Relaxed surfaces of LiGaRh2Fe2O8 (P43212)

Miller indices refer to the conventional cell with roughly a = 8.4 Å, c = 8.4 Å. A slab's termination, or an adsorbate's site, needn't be the most stable one. Unless it was free, the lattice is the bulk crystal's, which may come from another functional.

A (100) slab (16 Fe, 8 Ga, 8 Li, 64 O and 16 Rh atoms, net moment 4 μB), relaxed in r2SCAN+U:
112
Lattice="8.3608 0 0 0 8.3693 0 0 0 31.1235" pbc="T T F"
Fe 1.747 3.68 7.675
O 3.705 3.369 8.026
O 2.207 5.464 8.11
O 8.306 7.284 8.135
Rh 0.001 0.906 8.18
O 2.02 1.063 8.155
Li 6.389 3.261 8.206
O 6.008 5.161 8.2
Rh 1.975 7.416 8.246
O 0.055 2.992 8.27
O 6.499 1.159 8.397
Ga 4.167 5.226 8.409
O 3.946 7.221 8.358
Fe 7.164 6.199 9.206
Fe 3.171 2.072 9.306
Ga 0.017 3.21 10.219
O 2.096 7.35 10.206
O 4.276 0.987 10.341
Rh 6.287 1.082 10.311
O 6.385 3.084 10.336
O 8.321 5.144 10.336
O 4.11 5.279 10.336
O 8.31 1.185 10.371
O 1.988 3.142 10.396
Li 2.059 5.263 10.368
Rh 4.124 7.324 10.36
O 6.164 7.385 10.443
Fe 0.999 0.027 11.42
Fe 5.241 4.191 11.402
O 0.087 3.217 12.297
O 6.257 0.975 12.381
Li 4.2 1.055 12.428
Rh 2.122 3.131 12.396
O 2.04 5.171 12.401
Rh 0.018 5.265 12.39
O 4.303 7.329 12.399
O 8.228 7.273 12.421
O 2.11 1.096 12.509
O 4.143 3.122 12.508
O 6.349 5.353 12.495
Ga 6.257 7.413 12.509
Fe 7.336 2.108 13.457
Fe 3.166 6.265 13.473
Ga 2.097 0.966 14.441
O 8.324 5.252 14.426
O 6.27 7.283 14.448
O 4.069 1.097 14.541
O 2.183 3.015 14.458
Rh 4.217 3.103 14.54
O 6.237 3.214 14.534
Li 8.356 7.315 14.524
O 0.117 1.063 14.557
O 4.27 5.161 14.641
Rh 6.305 5.25 14.553
O 2.093 7.4 14.551
Fe 1.063 4.182 15.539
Fe 5.207 8.367 15.585
O 2 0.976 16.483
Rh 8.326 1.065 16.57
Li 6.276 3.131 16.6
O 4.177 3.216 16.573
O 6.153 5.247 16.566
O 2.202 5.282 16.583
Rh 2.054 7.288 16.584
O 0.034 7.399 16.59
O 6.308 1.068 16.698
O 0 3.099 16.675
Ga 4.173 5.151 16.682
O 4.088 7.2 16.666
Fe 3.105 2.08 17.65
Fe 7.296 6.293 17.667
O 8.282 1.169 18.628
Ga 0.013 3.228 18.615
O 4.161 5.28 18.615
O 2.127 7.307 18.616
O 4.231 0.987 18.723
Rh 6.252 1.08 18.733
O 1.968 3.144 18.725
O 6.403 3.088 18.703
O 0.013 5.16 18.743
Li 2.071 5.239 18.695
Rh 4.148 7.316 18.728
O 6.184 7.401 18.826
Fe 1.029 0.007 19.722
Fe 5.271 4.211 19.703
O 0.107 3.201 20.681
O 4.283 7.326 20.728
O 6.311 0.959 20.788
O 2.16 1.094 20.788
Li 4.211 1.078 20.756
Rh 2.146 3.139 20.764
O 1.994 5.171 20.782
Rh 8.345 5.266 20.812
O 6.321 5.37 20.753
O 8.246 7.269 20.788
O 4.175 3.166 20.918
Ga 6.253 7.394 20.904
Fe 3.1 6.256 21.818
Fe 7.468 2.014 21.917
Ga 2.104 1.042 22.714
O 8.132 5.344 22.727
O 2.324 3.037 22.765
O 0.263 0.976 22.924
Rh 4.295 3.231 22.877
Rh 6.27 5.091 22.944
O 6.216 7.176 22.853
Li 8.242 7.446 22.918
O 4.064 1.279 23.014
O 6.326 3.099 22.988
O 4.251 5.248 22.969
O 2.566 7.554 23.097
Fe 4.524 7.864 23.448

A (100) slab (16 Fe, 8 Ga, 8 Li, 64 O and 16 Rh atoms, net moment 2 μB), relaxed in r2SCAN+U with the first 54 atoms held:
112
Lattice="8.3608 0 0 0 8.3693 0 0 0 30.1841" pbc="T T F"
Fe 5.254 4.187 11.4
O 0.091 3.212 12.294
O 6.278 0.977 12.386
Li 4.18 1.053 12.416
Rh 2.125 3.119 12.384
O 2.056 5.153 12.4
Rh 0.035 5.27 12.404
O 4.299 7.313 12.379
O 8.242 7.279 12.413
O 2.083 1.083 12.493
O 4.146 3.115 12.501
O 6.362 5.36 12.497
Ga 6.271 7.413 12.514
Fe 7.345 2.115 13.467
Fe 3.164 6.255 13.472
Ga 2.09 0.956 14.425
O 2.181 3.009 14.442
O 8.326 5.254 14.438
O 6.263 7.286 14.446
O 4.062 1.09 14.525
Rh 4.215 3.1 14.535
O 6.236 3.216 14.539
Li 0 7.316 14.523
O 0.118 1.056 14.56
O 4.272 5.157 14.645
Rh 6.305 5.25 14.555
O 2.097 7.392 14.553
Fe 1.074 4.182 15.539
Fe 5.197 8.367 15.584
O 1.999 0.972 16.479
Rh 8.326 1.065 16.569
Li 6.271 3.131 16.601
O 4.173 3.208 16.571
O 6.152 5.241 16.564
O 2.209 5.275 16.598
Rh 2.056 7.284 16.589
O 0.034 7.401 16.585
O 6.305 1.07 16.686
O 0.007 3.101 16.677
Ga 4.18 5.141 16.698
O 4.089 7.194 16.682
Fe 3.106 2.07 17.651
Fe 7.287 6.299 17.657
O 8.27 1.175 18.627
Ga 0 3.229 18.61
O 4.188 5.268 18.631
O 2.125 7.3 18.623
O 4.215 0.969 18.724
Rh 6.236 1.085 18.719
O 1.972 3.129 18.744
O 6.389 3.094 18.71
Li 2.09 5.238 18.707
O 8.354 5.162 18.738
Rh 4.146 7.304 18.739
Fe 1.783 3.629 7.663
Fe 5.762 7.671 7.702
O 2.056 1.147 8.042
O 2.262 5.447 7.986
O 5.946 5.649 8.013
Rh 0.054 0.978 8.112
O 3.873 3.35 8.067
O 8.224 7.321 8.066
Rh 1.946 7.445 8.078
O 0.023 3.024 8.236
Li 6.189 3.024 8.213
O 6.384 1.051 8.252
O 3.944 7.325 8.302
Ga 4.126 5.212 8.409
Fe 3.168 2.048 9.306
Fe 7.289 6.217 9.296
Ga 0.013 3.171 10.209
Rh 6.268 1.084 10.333
O 8.277 1.204 10.333
O 6.36 3.119 10.256
O 4.15 5.283 10.3
O 2.109 7.341 10.295
O 4.25 0.975 10.376
O 1.989 3.134 10.371
O 0.007 5.115 10.351
Li 2.064 5.325 10.397
Rh 4.117 7.333 10.368
O 6.192 7.388 10.466
Fe 1.018 0.006 11.38
O 6.175 7.398 18.832
Fe 1.019 0.007 19.72
Fe 5.27 4.191 19.747
O 0.091 3.221 20.671
O 8.234 7.28 20.729
Li 4.164 0.994 20.752
O 6.276 1.024 20.766
O 2.133 1.137 20.755
Rh 2.109 3.164 20.753
O 2.04 5.147 20.784
Rh 0.041 5.284 20.789
O 4.3 7.325 20.751
O 4.131 3.098 20.855
O 6.354 5.33 20.877
Ga 6.254 7.497 20.968
Fe 3.179 6.283 21.941
Fe 7.406 2.074 21.953
Ga 2.029 0.899 22.702
O 2.214 2.982 22.669
O 8.23 5.232 22.717
Rh 4.19 3.056 22.789
Rh 6.353 5.231 22.841
O 6.327 7.143 22.802
O 2.067 7.408 22.817
O 0.185 1.03 22.908
O 6.198 3.192 22.887
O 4.325 5.048 22.858
Li 0.037 7.402 22.886
O 3.892 1.242 23.117

A (001) slab (16 Fe, 8 Ga, 8 Li, 64 O and 16 Rh atoms), relaxed in r2SCAN+U:
112
Lattice="8.3693 0 0 0 8.3693 0 0 0 31.1193" pbc="T T F"
Fe 5.858 7.712 7.721
O 7.684 7.217 7.782
O 5.383 5.78 8.027
O 2.944 7.411 8.133
O 5.126 1.026 8.25
Rh 7.369 5.258 8.249
O 1.102 0.977 8.292
Rh 3.089 1.104 8.268
Li 5.311 3.029 8.281
O 7.235 3.305 8.328
O 3.278 3.012 8.417
O 0.948 5.37 8.413
Ga 1.07 7.408 8.386
Fe 4.047 6.306 9.237
Fe 8.34 2.17 9.264
O 3.227 1.108 10.212
O 7.382 5.311 10.219
Rh 5.27 1.06 10.301
Ga 3.226 3.258 10.284
O 0.996 7.282 10.309
O 7.279 1.041 10.438
O 5.178 3.103 10.381
O 1.166 3.216 10.424
O 3.075 5.171 10.382
Rh 1.051 5.268 10.378
O 5.229 7.401 10.364
Li 7.332 7.322 10.468
Fe 2.106 -0.001 11.386
Fe 6.308 4.19 11.39
O 5.366 0.971 12.335
O 3.093 3.088 12.271
Ga 7.412 0.966 12.413
O 0.976 1.087 12.426
O 1.065 5.142 12.427
Li 3.129 5.224 12.433
Rh 5.248 7.284 12.389
O 7.283 7.389 12.443
O 7.401 3.024 12.507
Rh 1.09 3.116 12.454
O 5.256 5.276 12.535
O 3.219 7.303 12.467
Fe 4.192 2.072 13.435
Fe 0.005 6.256 13.516
O 7.315 1.093 14.39
O 5.166 7.192 14.429
Li 1.055 1.058 14.522
O 0.976 3.113 14.481
Rh 7.311 3.101 14.545
O 5.274 3.209 14.5
Ga 5.15 5.141 14.51
O 3.217 5.266 14.521
Rh 3.107 7.305 14.484
O 3.125 0.971 14.552
O 7.2 5.157 14.607
O 1.1 7.323 14.637
Fe 6.262 0 15.531
Fe 2.077 4.184 15.589
O 5.284 5.231 16.482
O 3.015 7.397 16.513
O 1.089 0.976 16.62
Rh 3.126 1.083 16.575
O 5.161 1.072 16.638
Li 5.239 3.127 16.597
O 7.31 3.214 16.567
Rh 7.292 5.249 16.635
O 7.402 7.288 16.599
Ga 0.965 7.413 16.609
O 3.131 3.091 16.73
O 0.981 5.362 16.69
Fe 4.19 6.298 17.604
Fe 0.008 2.112 17.685
O 3.217 1.161 18.612
O 1.071 7.278 18.585
Rh 5.275 1.069 18.665
O 5.161 3.098 18.693
Ga 3.227 3.218 18.706
O 3.099 5.165 18.676
Rh 1.063 5.27 18.73
O 7.404 5.251 18.652
Li 7.314 7.33 18.686
O 5.249 7.412 18.692
O 7.278 1.096 18.848
O 1.181 3.214 18.784
Fe 6.29 4.185 19.734
Fe 2.123 8.364 19.729
O 5.351 0.969 20.695
O 0.994 1.081 20.738
O 3.095 3.144 20.681
Li 3.147 5.232 20.651
Rh 5.236 7.286 20.741
O 7.26 7.383 20.737
Ga 7.41 0.927 20.835
Rh 1.085 3.125 20.818
O 1.045 5.153 20.755
O 5.181 5.272 20.81
O 7.411 3.077 20.908
O 3.198 7.243 20.901
Fe 4.155 2.014 21.855
Fe 8.232 6.248 21.882
O 7.462 1.173 22.702
Ga 5.254 5.146 22.733
O 5.133 7.184 22.706
O 3.05 0.88 22.791
Li 1.126 1.155 22.838
O 5.287 3.207 22.827
Rh 7.274 3.081 22.851
O 0.941 3.158 22.869
Rh 3.184 7.296 22.87
O 7.129 5.143 22.986
O 1.198 6.774 23.092
O 3.499 5.337 23.338
Fe 1.673 4.842 23.398

A (110) slab (16 Fe, 8 Ga, 8 Li, 64 O and 16 Rh atoms, net moment 2.6 μB), relaxed in r2SCAN+U:
112
Lattice="8.3608 0 0 0 11.836 0 0 0 26.176" pbc="T T F"
Li 1.947 1.453 7.119
O 0.088 1.49 7.201
Li 6.632 4.332 7.219
O 0.263 10.235 7.234
O 0.144 4.354 7.273
O 8.262 7.444 7.265
Ga 0.153 5.905 8.346
Ga 8.358 11.807 8.265
O 2.06 0.116 8.522
O 2.193 2.79 8.488
Rh 0.065 8.86 8.466
Rh 0.164 2.922 8.553
O 6.527 3.043 8.64
O 6.492 5.737 8.558
O 6.462 11.689 8.608
O 2.05 6.017 8.68
O 2.012 8.758 8.722
O 6.47 8.955 8.689
Fe 3.015 4.439 8.943
Fe 5.526 7.318 8.923
Fe 5.554 1.433 8.974
Fe 2.986 10.382 8.954
O 0.112 1.381 9.931
O 0.041 10.392 9.91
Rh 2.139 1.452 10.021
O 0.081 4.464 9.982
O 0.1 7.354 9.953
Rh 6.418 4.436 10.099
Rh 2.125 7.372 10.112
Rh 6.374 10.365 10.074
O 4.123 1.523 10.211
O 4.382 10.284 10.228
O 4.397 4.456 10.291
O 4.144 7.354 10.291
Fe 7.419 1.469 11.548
O 2.303 5.939 11.54
O 6.245 5.88 11.524
Fe 7.376 7.389 11.547
Fe 1.087 10.351 11.528
O 2.142 0.104 11.555
O 2.232 2.812 11.602
Rh 4.277 2.929 11.649
O 6.301 3.004 11.563
Fe 1.162 4.435 11.561
O 2.223 8.819 11.556
O 6.286 8.994 11.646
O 6.349 11.742 11.602
Li 4.261 11.828 11.597
Ga 4.274 5.905 11.722
Rh 4.246 8.882 11.652
Ga 2.167 1.344 13.048
O 4.273 4.456 13.014
O 4.263 7.356 13.01
O 0.201 1.502 13.064
O 4.133 1.494 13.059
Li 6.362 4.404 13.051
O 0.082 4.464 13.106
O 0.093 7.364 13.102
Li 2.181 7.416 13.066
O 4.382 10.317 13.052
O 8.314 10.326 13.057
Ga 6.347 10.476 13.068
Ga 0.093 5.915 14.394
O 2.169 0.078 14.514
O 2.106 2.826 14.47
Rh 0.065 2.938 14.464
Rh 0.096 8.89 14.467
O 6.412 9.008 14.514
Li 0.081 11.828 14.52
Fe 5.268 1.469 14.589
O 6.404 3.001 14.56
Fe 3.195 4.431 14.569
O 2.065 5.939 14.593
O 6.483 5.88 14.577
Fe 5.342 7.385 14.556
O 2.12 8.815 14.554
Fe 3.239 10.351 14.568
O 6.323 11.716 14.562
O 8.325 4.466 15.825
O 0.217 7.364 15.825
O 0.202 1.536 15.888
O 8.303 10.297 15.906
Rh 2.193 1.455 16.042
Rh 6.305 4.448 16.005
Rh 2.237 7.384 16.017
O 4.262 7.355 16.135
Rh 6.32 10.368 16.095
O 4.222 1.428 16.206
O 4.281 4.466 16.163
O 4.292 10.439 16.185
Fe 1.374 10.387 17.142
Fe 7.167 1.438 17.162
Fe 1.346 4.502 17.193
Fe 7.195 7.381 17.173
O 2.29 2.865 17.427
O 6.192 3.062 17.394
O 6.231 5.803 17.436
O 2.282 0.131 17.508
O 2.347 8.777 17.476
O 2.311 6.083 17.558
Rh 4.344 8.898 17.563
O 6.373 9.03 17.629
O 6.241 11.703 17.594
Rh 4.245 2.96 17.65
Ga 4.333 5.915 17.77
Ga 4.178 0.013 17.851
O 4.325 7.466 18.844
O 4.444 1.585 18.882
O 4.082 4.376 18.851
Li 2.452 7.488 18.897
O 4.269 10.33 18.915
Li 6.128 10.367 18.997

A (101) slab (16 Fe, 8 Ga, 8 Li, 64 O and 16 Rh atoms, net moment 3.6 μB), relaxed in r2SCAN+U:
112
Lattice="8.3693 0 0 0 11.83 0 0 0 26.3235" pbc="T T F"
O 7.471 5.131 7.223
O 2.751 5.174 7.376
Rh 5.226 1.923 7.502
O 3.313 2.252 7.508
Ga 0.836 5.148 7.611
O 7.012 1.103 7.803
O 4.628 0.128 7.995
O 5.174 3.687 8.595
O 1.056 3.609 8.702
Rh 3.098 3.718 8.732
Fe 6.299 5.218 8.657
O 1.111 6.649 8.722
O 1.281 9.774 8.693
Fe 6.269 11.15 8.672
O 1.251 0.666 8.825
Fe 8.33 2.032 8.754
Rh 3.112 6.626 8.756
O 5.13 6.702 8.788
O 5.336 9.569 8.794
Ga 3.1 0.819 8.881
Li 3.331 9.69 8.934
Fe 0.256 8.299 9.048
O 3.055 5.235 10.127
O 3.255 8.118 10.138
O 3.275 2.231 10.162
Rh 5.284 8.166 10.151
Rh 1.108 11.029 10.151
O 7.424 11.106 10.211
O 3.132 11.179 10.163
O 7.26 2.211 10.331
Li 5.244 2.5 10.266
Li 1.036 5.16 10.319
O 7.336 5.213 10.329
O 7.26 8.068 10.31
Ga 7.406 6.687 11.627
O 0.987 0.59 11.691
Rh 7.297 0.698 11.662
Fe 2.106 2.193 11.682
O 0.989 3.718 11.729
Rh 7.321 3.703 11.662
Fe 4.19 5.23 11.69
O 5.355 6.752 11.685
Fe 2.126 8.133 11.676
O 5.264 9.528 11.684
Li 7.305 9.622 11.661
O 1.077 9.725 11.699
Fe 4.214 11.094 11.727
O 5.291 0.822 11.758
O 5.288 3.686 11.788
O 0.983 6.622 11.751
O 7.41 5.204 13.046
O 7.2 2.186 13.065
Ga 5.161 2.272 13.125
O 7.282 8.029 13.098
O 7.416 11.103 13.121
O 3.232 2.187 13.203
Rh 1.092 5.154 13.157
O 3.097 5.26 13.225
Rh 5.277 8.135 13.166
Ga 0.976 11.017 13.198
O 3.225 8.086 13.277
O 3.015 11.104 13.259
O 1.103 9.604 14.535
O 1.107 0.637 14.566
O 5.172 0.87 14.633
Fe 0.03 2.196 14.597
O 5.261 3.565 14.625
O 1.079 3.762 14.639
Fe 6.311 5.156 14.647
O 1.171 6.537 14.639
O 5.168 6.667 14.572
Fe 0.005 8.059 14.634
O 5.174 9.571 14.594
Fe 6.29 11.096 14.641
Rh 3.113 0.761 14.661
Li 3.121 3.667 14.663
Ga 3.222 6.602 14.697
Rh 3.136 9.586 14.661
O 3.076 5.221 16.014
O 3.151 8.076 15.995
Li 5.221 8.129 16.004
O 3.075 11.078 15.992
O 3.24 2.183 16.113
Li 1.06 10.789 16.057
O 7.317 2.11 16.161
Rh 5.293 2.26 16.172
Rh 1.099 5.123 16.173
O 7.44 5.171 16.186
O 7.24 8.054 16.197
O 7.459 11.058 16.161
Fe 4.441 4.991 17.276
Ga 7.284 0.64 17.443
Li 7.516 3.599 17.39
O 5.436 0.793 17.498
O 1.152 3.72 17.529
O 0.946 6.587 17.535
O 5.465 3.515 17.63
O 5.296 6.64 17.601
Rh 7.297 6.663 17.567
Rh 7.282 9.571 17.591
O 5.241 9.68 17.621
Fe 4.146 11.257 17.57
Fe 2.084 2.139 17.652
Fe 2.114 8.071 17.666
O 0.989 9.602 17.728
O 0.444 1.331 18.329
O 2.827 0.356 18.52
Ga 5.021 8.141 18.712
O 7.498 11.037 18.816
Rh 1.041 11.366 18.822
O 6.936 8.116 18.948
O 3.287 8.159 19.101

A (101) slab (16 Fe, 8 Ga, 8 Li, 64 O and 16 Rh atoms, net moment 0.2 μB), relaxed in r2SCAN+U:
112
Lattice="8.3693 0 0 0 11.83 0 0 0 26.3235" pbc="T T F"
O 7.471 5.218 7.223
O 2.74 5.165 7.37
Rh 5.207 1.897 7.512
O 3.296 2.234 7.503
Ga 0.835 5.114 7.608
O 7 1.067 7.799
O 4.606 0.104 8.009
O 5.168 3.671 8.588
O 1.041 3.581 8.688
Rh 3.09 3.702 8.727
Fe 6.289 5.198 8.662
O 1.093 6.649 8.709
Fe 6.262 11.164 8.691
O 1.234 0.601 8.76
Fe 8.335 1.983 8.75
Rh 3.112 6.622 8.752
O 5.127 6.686 8.787
O 5.398 9.538 8.751
O 1.234 9.635 8.766
Ga 3.069 0.794 8.879
Fe 0.139 8.229 8.905
Li 3.356 9.669 8.958
O 3.051 5.226 10.122
O 3.286 8.096 10.145
Rh 5.307 8.16 10.15
O 3.257 2.211 10.152
Rh 1.091 11.016 10.172
O 7.409 11.108 10.228
O 3.121 11.157 10.171
O 7.264 2.2 10.326
Li 5.235 2.476 10.27
Li 1.044 5.139 10.329
O 7.344 5.216 10.319
O 7.313 8.082 10.306
Ga 7.424 6.682 11.631
O 0.993 0.583 11.694
Rh 7.299 0.698 11.67
Fe 2.106 2.183 11.684
O 0.995 3.715 11.728
Rh 7.327 3.7 11.652
Fe 4.197 5.233 11.682
O 0.999 6.622 11.738
O 5.375 6.752 11.686
Fe 2.149 8.135 11.686
O 5.282 9.526 11.683
Li 7.324 9.625 11.666
O 1.082 9.698 11.717
Fe 4.219 11.088 11.726
O 5.293 0.823 11.757
O 5.291 3.686 11.771
O 7.426 5.2 13.035
O 7.206 2.195 13.064
Ga 5.169 2.282 13.126
O 7.297 8.023 13.095
O 7.424 11.1 13.126
O 3.239 2.189 13.198
Rh 1.108 5.154 13.153
O 3.112 5.266 13.228
Rh 5.293 8.135 13.17
Ga 0.985 11.007 13.198
O 3.241 8.09 13.289
O 3.021 11.094 13.26
O 1.108 0.636 14.567
O 5.178 0.877 14.629
Fe 0.034 2.201 14.598
O 5.267 3.592 14.606
O 1.098 3.763 14.641
Fe 6.334 5.154 14.637
O 1.19 6.537 14.637
O 5.184 6.667 14.586
Fe 0.012 8.056 14.641
O 1.106 9.603 14.552
O 5.18 9.574 14.596
Fe 6.291 11.106 14.639
Rh 3.114 0.761 14.653
Li 3.139 3.664 14.657
Ga 3.239 6.607 14.693
Rh 3.142 9.589 14.671
O 3.128 5.207 16.017
O 3.159 8.073 16.004
Li 5.229 8.15 15.995
O 3.079 11.089 15.997
O 3.224 2.181 16.096
Li 1.05 10.813 16.053
O 7.306 2.132 16.152
Rh 5.275 2.273 16.152
Rh 1.122 5.13 16.174
O 7.47 5.193 16.179
O 7.235 8.063 16.201
O 7.441 11.078 16.172
Ga 7.253 0.665 17.445
Li 7.541 3.62 17.365
Fe 4.323 5.061 17.419
O 0.942 6.603 17.536
O 5.419 0.859 17.563
Fe 2.077 2.125 17.633
O 5.419 3.654 17.558
O 1.213 3.751 17.573
O 5.278 6.64 17.614
Rh 7.297 6.667 17.571
Rh 7.275 9.587 17.596
O 5.226 9.708 17.636
Fe 4.15 11.306 17.573
Fe 2.104 8.092 17.662
O 0.983 9.618 17.736
O 0.421 1.355 18.315
O 2.816 0.392 18.525
Ga 5.02 8.175 18.715
O 7.48 11.055 18.821
Rh 1.022 11.392 18.812
O 6.924 8.125 18.954
O 3.287 8.071 19.1
